Relaxed structures: Si0.8125Ge0.1875/Si0.0625Ge0.9375 on Si0.8125Ge0.1875(001)

Each layer is strained to the substrate's lattice, and an alloy is one quasirandom cell.

Bulk Si0.0625Ge0.9375, strained in its (001) plane (30 Ge and 2 Si atoms), relaxed in r2SCAN+rVV10:
32
Lattice="7.74 0 0 0 7.74 0 0 0 11.507" pbc="T T T"
Ge 0.028 0.001 0.744
Ge 3.843 0.027 0.719
Ge 3.869 3.842 0.695
Ge 0 3.87 0.719
Si 1.941 0.004 2.151
Ge 5.8 0.004 2.151
Ge 1.94 3.867 2.151
Ge 5.8 3.866 2.151
Ge 1.936 1.908 3.571
Ge 5.805 1.935 3.596
Ge 1.94 5.833 3.566
Ge 5.801 5.805 3.59
Ge 0.005 1.932 5.027
Ge 3.865 1.932 5.028
Ge 0.005 5.808 5.027
Ge 3.865 5.808 5.028
Ge 0 0.004 6.477
Ge 3.869 0 6.472
Ge 0.004 3.866 6.473
Ge 3.866 3.87 6.468
Ge 1.938 0.005 7.917
Ge 5.801 0.005 7.917
Ge 1.938 3.865 7.918
Ge 5.802 3.865 7.918
Ge 1.935 5.805 9.35
Ge 1.962 1.934 9.374
Ge 5.777 1.93 9.379
Ge 5.805 5.809 9.355
Ge 0.003 1.93 10.794
Si 3.866 1.929 10.794
Ge 0.003 5.811 10.795
Ge 3.867 5.809 10.794

A superlattice of the two layers (54 Ge and 42 Si atoms), relaxed in r2SCAN:
96
Lattice="7.74 0 0 0 7.74 0 0 0 33.6533" pbc="T T T"
Si 3.882 3.875 0.682
Si 7.729 3.877 0.678
Si 0.03 7.735 0.687
Si 3.839 7.737 0.691
Si 5.804 3.894 2.029
Ge 5.804 7.715 2.038
Ge 1.936 3.871 2.067
Si 1.936 7.739 2.068
Si 1.936 1.912 3.444
Ge 5.805 1.962 3.438
Si 1.936 5.828 3.443
Si 5.805 5.779 3.429
Si 0.024 1.935 4.807
Si 3.847 1.935 4.815
Si 3.876 5.804 4.786
Si 7.735 5.804 4.778
Si 0.003 3.877 6.137
Si 7.735 7.732 6.136
Si 3.868 3.877 6.151
Si 3.876 7.732 6.151
Si 5.814 -0.001 7.5
Si 1.928 3.898 7.482
Si 5.814 3.87 7.499
Si 1.928 7.712 7.483
Ge 1.909 1.939 8.849
Si 5.83 1.931 8.849
Si 1.91 5.801 8.848
Si 5.83 5.808 8.848
Si 7.714 1.936 10.248
Si 0.002 5.805 10.221
Ge 3.867 5.805 10.222
Ge 3.898 1.936 10.252
Si 3.896 3.88 11.628
Si 7.714 3.878 11.584
Si 0.022 7.733 11.58
Si 3.846 7.732 11.624
Ge 1.926 3.871 12.977
Si 5.814 3.901 12.974
Si 1.925 7.738 12.975
Ge 5.813 7.707 12.962
Si 1.927 1.91 14.35
Ge 5.812 1.953 14.362
Si 1.929 5.829 14.352
Si 5.811 5.788 14.372
Si 0.03 1.929 15.726
Si 3.84 1.928 15.712
Si 0.008 5.81 15.706
Si 3.862 5.81 15.695
Ge 0.011 3.874 17.094
Ge 3.858 3.873 17.087
Ge 0.028 7.735 17.12
Ge 3.842 7.736 17.112
Ge 5.804 3.871 18.532
Si 1.936 7.734 18.543
Ge 5.804 7.739 18.541
Ge 1.936 3.876 18.55
Ge 1.935 1.906 19.958
Ge 5.805 1.936 19.98
Ge 1.936 5.834 19.968
Ge 5.804 5.803 19.982
Ge 0.005 1.932 21.417
Ge 3.865 1.932 21.417
Ge 0.003 5.808 21.427
Ge 3.867 5.808 21.422
Ge 3.871 0.001 22.866
Ge 7.739 0.007 22.874
Ge 0.004 3.863 22.869
Ge 3.866 3.869 22.862
Ge 1.939 0.005 24.314
Ge 5.801 0.006 24.314
Ge 1.939 3.864 24.315
Ge 5.801 3.864 24.315
Ge 1.935 5.805 25.748
Ge 1.962 1.935 25.773
Ge 5.777 1.93 25.778
Ge 5.805 5.81 25.754
Ge 0.003 1.93 27.195
Si 3.866 1.93 27.194
Ge 0.003 5.811 27.196
Ge 3.866 5.81 27.196
Ge 3.842 0.029 28.629
Ge 3.872 3.841 28.605
Ge 7.738 3.869 28.63
Ge 0.028 0.002 28.655
Si 1.941 0.007 30.066
Ge 5.799 0.005 30.062
Ge 1.941 3.865 30.058
Ge 5.799 3.865 30.07
Ge 1.937 1.914 31.49
Ge 5.803 1.929 31.516
Ge 1.943 5.828 31.471
Ge 5.797 5.811 31.506
Ge 0.012 5.81 32.936
Ge 3.858 5.81 32.949
Ge 0.007 1.931 32.955
Ge 3.864 1.931 32.957
